Relaxed structures: F-43m InP(111)A on F-43m GaAs(111)B

4 cells of InP(111)A on 4 of GaAs(111)B, with [1-10] along [10-1]; the film is strained by −4.0% and −4.0% in the plane and +2.6% along its normal. The learned potential PET-MAD placed the film on the substrate, for up to three pairs of terminations. DFT then relaxed up to 6 Å on each side of the interface, with the rest of the substrate held and the rest of the film rigid, and the same atoms of each slab alone.

The interface (28 As, 28 Ga, 28 In and 28 P atoms), relaxed in r2SCAN+rVV10:
112
Lattice="7.9899 0 0 -3.9949 6.9194 0 0 0 60.48" pbc="T T F"
Ga 3.992 2.481 7.497
Ga -2.154 5.673 7.498
Ga 2.153 5.671 7.493
As -0.003 0.291 7.581
As -1.746 3.308 7.58
As 1.741 3.31 7.578
As 0 6.915 7.641
Ga 0.002 0.004 10.062
Ga -1.991 3.454 10.062
Ga 1.993 3.455 10.059
Ga 0.003 6.918 10.137
As 1.993 1.155 10.927
As 6.001 1.155 10.928
As 0.002 4.604 10.927
As 3.996 4.611 10.916
Ga 1.998 1.153 13.363
Ga 5.992 1.153 13.363
Ga 0 4.613 13.363
Ga 3.995 4.613 13.363
As 0 2.307 14.179
As 3.995 2.307 14.179
As -1.998 5.766 14.179
As 1.998 5.766 14.179
Ga 0 2.307 16.625
Ga 3.995 2.307 16.625
Ga -1.998 5.766 16.625
Ga 1.998 5.766 16.625
As 0 0 17.441
As 3.995 0 17.441
As -1.997 3.46 17.441
As 1.997 3.46 17.441
Ga 0 0 19.887
Ga 3.995 0 19.887
Ga -1.997 3.46 19.887
Ga 1.997 3.46 19.887
As 1.998 1.153 20.703
As 5.992 1.153 20.703
As 0 4.613 20.703
As 3.995 4.613 20.703
Ga 1.998 1.153 23.149
Ga 5.992 1.153 23.149
Ga 0 4.613 23.149
Ga 3.995 4.613 23.149
As -1.998 5.766 23.948
As 0.007 2.311 23.967
As 3.988 2.311 23.968
As 1.997 5.758 23.967
Ga 0.014 2.321 26.417
Ga 3.969 2.322 26.418
Ga 1.993 5.747 26.417
Ga -2 5.769 26.387
As 3.99 0.004 27.189
As 7.986 0.003 27.184
As 5.987 3.462 27.189
As 1.992 3.463 27.333
In 3.98 0.003 29.803
In 7.975 0.008 29.798
Ga 1.991 3.462 29.831
In 5.981 3.47 29.803
P 5.979 1.16 30.746
P 1.984 1.262 30.674
P 0.086 4.562 30.674
P 3.894 4.569 30.674
In 1.979 1.173 33.219
In -0.004 4.613 33.218
In 3.967 4.615 33.219
In 5.973 1.162 33.269
P -0.012 2.316 34.194
P 3.971 2.317 34.194
P -2.012 5.772 34.154
P 1.982 5.768 34.194
In -0.027 2.319 36.721
In 3.968 2.319 36.721
In -2.025 5.779 36.721
In 1.97 5.779 36.721
P 3.968 0.012 37.672
P 7.963 0.012 37.672
P 1.971 3.472 37.672
P 5.966 3.472 37.672
In 3.968 0.013 40.209
In 7.963 0.013 40.209
In 1.97 3.472 40.209
In 5.965 3.472 40.209
P 1.971 1.166 41.16
P 5.966 1.166 41.16
P -0.027 4.625 41.16
P 3.968 4.625 41.16
In 1.97 1.166 43.697
In 5.965 1.166 43.697
In -0.027 4.626 43.697
In 3.968 4.626 43.697
P -0.027 2.319 44.648
P 3.968 2.319 44.648
P -2.024 5.779 44.648
P 1.971 5.779 44.648
In -0.027 2.319 47.185
In 3.968 2.319 47.185
In -2.025 5.779 47.185
In 1.97 5.779 47.185
P 3.966 0.014 48.079
P 7.964 0.012 48.079
P 1.971 3.469 48.078
P 5.967 3.473 48.263
In 0.094 0.089 50.598
In 3.833 0.094 50.597
In 1.962 3.326 50.597
In 5.957 3.478 50.955
P 5.96 1.065 51.614
P 0.058 4.685 51.608
P 3.867 4.68 51.613
P 1.964 1.169 51.83
In 1.96 5.781 53.006

The strained slab of F-43m InP(111)A alone (28 In and 28 P atoms), relaxed in r2SCAN+rVV10:
56
Lattice="7.9899 0 0 -3.9949 6.9194 0 0 0 35.84" pbc="T T F"
In -1.997 3.671 6.676
In -3.863 6.845 6.68
In -0.186 6.809 6.677
P 1.971 1.537 6.795
P 0.37 4.397 6.784
P 3.649 4.446 6.793
P 5.961 1.169 6.895
In 1.982 1.176 9.369
In 0.013 4.602 9.361
In 3.965 4.613 9.367
In 5.971 1.163 9.478
P -2.002 5.766 10.335
P -0.001 2.315 10.378
P 3.963 2.323 10.378
P 1.987 5.759 10.378
In -0.025 2.313 12.901
In 3.97 2.313 12.901
In -2.023 5.773 12.901
In 1.972 5.773 12.901
P 3.97 0.007 13.852
P 7.965 0.007 13.852
P 1.973 3.467 13.852
P 5.968 3.467 13.852
In 3.97 0.007 16.389
In 7.965 0.007 16.389
In 1.972 3.467 16.389
In 5.967 3.467 16.389
P 1.973 1.16 17.341
P 5.968 1.16 17.341
P -0.025 4.62 17.341
P 3.97 4.62 17.341
In 1.972 1.16 19.877
In 5.967 1.16 19.877
In -0.025 4.62 19.877
In 3.97 4.62 19.877
P -0.025 2.313 20.829
P 3.97 2.313 20.829
P -2.022 5.773 20.829
P 1.973 5.773 20.829
In -0.025 2.313 23.366
In 3.97 2.313 23.366
In -2.023 5.773 23.366
In 1.972 5.773 23.366
P 3.968 0.008 24.26
P 7.966 0.007 24.26
P 1.973 3.463 24.259
P 5.969 3.467 24.444
In 0.096 0.084 26.779
In 3.835 0.089 26.778
In 1.964 3.321 26.777
In 5.959 3.472 27.135
P 5.962 1.06 27.795
P 0.06 4.679 27.788
P 3.869 4.674 27.793
P 1.966 1.163 28.01
In 1.962 5.776 29.186

The interface (28 As, 28 Ga, 28 In and 28 P atoms), relaxed in r2SCAN+rVV10:
112
Lattice="7.9899 0 0 -3.9949 6.9194 0 0 0 60.48" pbc="T T F"
As -2.003 5.761 6.822
Ga -2.003 3.704 8.38
Ga -3.782 6.794 8.388
Ga -0.223 6.79 8.39
As 5.984 1.148 8.909
Ga 1.994 3.463 9.263
As 1.994 1.129 9.528
As -0.03 4.619 9.528
As 4.017 4.624 9.532
Ga 5.992 1.155 11.626
Ga 1.997 1.166 11.95
Ga 0.011 4.606 11.95
Ga 3.985 4.607 11.953
As 0 2.307 12.684
As 3.995 2.307 12.684
As -1.998 5.766 12.684
As 1.998 5.766 12.684
Ga 0 2.307 15.13
Ga 3.995 2.307 15.13
Ga -1.998 5.766 15.13
Ga 1.998 5.766 15.13
As 0 0 15.946
As 3.995 0 15.946
As -1.997 3.46 15.946
As 1.997 3.46 15.946
Ga 0 0 18.392
Ga 3.995 0 18.392
Ga -1.997 3.46 18.392
Ga 1.997 3.46 18.392
As 1.998 1.153 19.208
As 5.992 1.153 19.208
As 0 4.613 19.208
As 3.995 4.613 19.208
Ga 1.998 1.153 21.654
Ga 5.992 1.153 21.654
Ga 0 4.613 21.654
Ga 3.995 4.613 21.654
As 0 2.307 22.469
As 3.995 2.307 22.469
As -1.998 5.766 22.469
As 1.998 5.766 22.469
Ga -0.004 2.31 24.911
Ga 3.99 2.311 24.925
Ga -2.001 5.77 24.912
Ga 1.994 5.77 24.911
As 7.987 0.004 25.722
As -1.996 3.466 25.73
As 1.987 3.468 25.73
As -0.003 6.917 25.73
Ga 7.983 0.007 28.168
Ga -1.966 3.489 28.178
Ga 1.95 3.491 28.178
Ga -0.007 6.883 28.179
As 1.992 1.163 28.971
As 5.984 1.162 28.971
P -0.008 4.622 28.956
As 3.987 4.618 28.97
In -0.014 4.623 31.524
In 1.98 1.162 31.594
In 5.98 1.163 31.594
In 3.98 4.627 31.594
P -0.014 2.331 32.526
P 3.981 2.317 32.539
P -1.998 5.768 32.526
P 1.972 5.77 32.526
In -0.024 2.324 35.064
In 3.971 2.321 35.07
In -2.018 5.779 35.064
In 1.971 5.779 35.064
P 3.973 0.014 36.018
P 7.968 0.014 36.018
P 1.975 3.474 36.018
P 5.97 3.474 36.018
In 3.972 0.014 38.555
In 7.967 0.014 38.555
In 1.975 3.474 38.555
In 5.97 3.474 38.555
P 1.975 1.167 39.506
P 5.97 1.167 39.506
P -0.022 4.627 39.506
P 3.973 4.627 39.506
In 1.975 1.167 42.043
In 5.97 1.167 42.043
In -0.023 4.627 42.043
In 3.972 4.627 42.043
P -0.022 2.321 42.994
P 3.973 2.321 42.994
P -2.02 5.78 42.994
P 1.975 5.78 42.994
In -0.023 2.321 45.531
In 3.972 2.321 45.531
In -2.02 5.78 45.531
In 1.975 5.78 45.531
P 3.973 0.014 46.483
P 7.968 0.014 46.483
P 1.975 3.474 46.483
P 5.97 3.474 46.483
In 3.97 0.026 49.023
In 7.948 0.028 49.022
In 1.966 3.482 49.026
In 5.961 3.47 49.023
P 1.964 1.155 49.986
P 5.96 1.173 49.95
P -0.048 4.643 49.986
P 3.983 4.646 49.985
In 5.952 1.175 52.49
In 1.952 1.527 52.505
In 0.278 4.451 52.503
In 3.646 4.455 52.501
P -0.102 2.294 53.677
P 4.013 2.289 53.673
P 1.959 5.857 53.672

The strained slab of F-43m InP(111)A alone (28 In and 28 P atoms), relaxed in r2SCAN+rVV10:
56
Lattice="7.9899 0 0 -3.9949 6.9194 0 0 0 38.4" pbc="T T F"
P 3.984 0.008 7.176
In 2.186 1.049 8.823
In 5.786 1.065 8.815
In -0.025 4.837 8.814
P -0.006 2.311 9.489
In 3.946 4.649 9.811
P 3.985 2.258 10.145
P -1.952 5.808 10.148
P 1.877 5.837 10.17
In -0.022 2.319 12.356
In 3.974 2.319 12.647
In -2.019 5.777 12.649
In 1.977 5.777 12.662
P 3.975 0.011 13.538
P 7.969 0.011 13.538
P 1.977 3.471 13.538
P 5.972 3.471 13.538
In 3.974 0.011 16.075
In 7.969 0.011 16.075
In 1.977 3.471 16.075
In 5.971 3.471 16.075
P 1.977 1.164 17.026
P 5.972 1.164 17.026
P -0.02 4.624 17.026
P 3.975 4.624 17.026
In 1.977 1.164 19.563
In 5.971 1.164 19.563
In -0.021 4.624 19.563
In 3.974 4.624 19.563
P -0.02 2.317 20.514
P 3.975 2.317 20.514
P -2.018 5.777 20.514
P 1.977 5.777 20.514
In -0.021 2.318 23.051
In 3.974 2.318 23.051
In -2.018 5.777 23.051
In 1.977 5.777 23.051
P 3.975 0.011 24.002
P 7.969 0.011 24.002
P 1.977 3.471 24.002
P 5.972 3.471 24.002
In 3.972 0.023 26.543
In 7.95 0.025 26.541
In 1.968 3.479 26.546
In 5.963 3.467 26.543
P 1.966 1.152 27.506
P 5.961 1.17 27.47
P -0.046 4.64 27.506
P 3.985 4.643 27.505
In 5.954 1.173 30.01
In 1.954 1.524 30.025
In 0.28 4.448 30.023
In 3.648 4.452 30.021
P -0.1 2.291 31.197
P 4.015 2.287 31.192
P 1.96 5.854 31.192

The interface (28 As, 28 Ga, 28 In and 28 P atoms), relaxed in r2SCAN+rVV10:
112
Lattice="7.9899 0 0 -3.9949 6.9194 0 0 0 60.48" pbc="T T F"
Ga 3.992 2.481 7.448
Ga -2.154 5.673 7.449
Ga 2.153 5.671 7.444
As -0.003 0.291 7.532
As -1.746 3.308 7.531
As 1.741 3.31 7.529
As 0 6.915 7.592
Ga 0.002 0.004 10.013
Ga -1.991 3.454 10.013
Ga 1.993 3.455 10.01
Ga 0.003 6.918 10.088
As 1.993 1.155 10.877
As 6.001 1.155 10.879
As 0.002 4.604 10.877
As 3.996 4.611 10.867
Ga 1.998 1.153 13.314
Ga 5.992 1.153 13.314
Ga 0 4.613 13.314
Ga 3.995 4.613 13.314
As 0 2.307 14.13
As 3.995 2.307 14.13
As -1.998 5.766 14.13
As 1.998 5.766 14.13
Ga 0 2.307 16.576
Ga 3.995 2.307 16.576
Ga -1.998 5.766 16.576
Ga 1.998 5.766 16.576
As 0 0 17.392
As 3.995 0 17.392
As -1.997 3.46 17.392
As 1.997 3.46 17.392
Ga 0 0 19.838
Ga 3.995 0 19.838
Ga -1.997 3.46 19.838
Ga 1.997 3.46 19.838
As 1.998 1.153 20.654
As 5.992 1.153 20.654
As 0 4.613 20.654
As 3.995 4.613 20.654
Ga 1.998 1.153 23.1
Ga 5.992 1.153 23.1
Ga 0 4.613 23.1
Ga 3.995 4.613 23.1
As 1.998 5.766 23.735
As -1.997 5.759 23.949
As -0.007 2.311 23.954
As 3.995 2.307 23.989
Ga 2.013 5.774 26.09
Ga -0.074 2.49 26.431
Ga -1.876 5.631 26.427
Ga 4.134 2.394 26.492
As 0.044 0.032 26.939
As 2.004 3.541 27.213
As 0.081 6.893 27.203
As -1.983 3.485 27.595
Ga 1.299 5.363 28.789
P 3.37 6.553 29.105
In 6.565 1.209 30.975
In 4.356 5.076 30.978
In 0.415 4.855 31.092
In 2.537 1.472 31.468
P 4.649 2.675 31.794
P 0.411 2.553 32.05
P -1.565 6.013 32.068
P 2.366 5.962 32.257
In 4.528 2.614 34.502
In 0.514 2.605 34.601
In -1.482 6.063 34.611
In 2.523 6.07 34.692
P 0.522 0.3 35.555
P 4.517 0.3 35.555
P -1.476 3.76 35.555
P 2.519 3.76 35.555
In 0.521 0.3 38.092
In 4.516 0.3 38.092
In -1.476 3.76 38.092
In 2.519 3.76 38.092
P 2.519 1.453 39.043
P 6.514 1.453 39.043
P 0.522 4.913 39.043
P 4.517 4.913 39.043
In 2.519 1.453 41.58
In 6.514 1.453 41.58
In 0.521 4.913 41.58
In 4.516 4.913 41.58
P 0.522 2.606 42.531
P 4.516 2.606 42.531
P -1.476 6.066 42.531
P 2.519 6.066 42.531
In 0.521 2.607 45.068
In 4.516 2.607 45.068
In -1.476 6.066 45.068
In 2.519 6.066 45.068
P 0.522 0.3 46.019
P 4.517 0.3 46.019
P -1.476 3.76 46.019
P 2.519 3.76 46.019
In 0.513 0.308 48.563
In 4.508 0.296 48.56
In -1.478 3.772 48.56
In 2.499 3.774 48.558
P 2.529 1.472 49.522
P 6.489 1.469 49.523
P 0.511 4.918 49.487
P 4.506 4.9 49.523
In 2.193 1.281 52.038
In 6.814 1.277 52.04
In 0.503 4.921 52.027
In 4.493 5.273 52.042
P 0.505 2.683 53.209
P -1.435 6.035 53.209
P 2.439 6.04 53.214
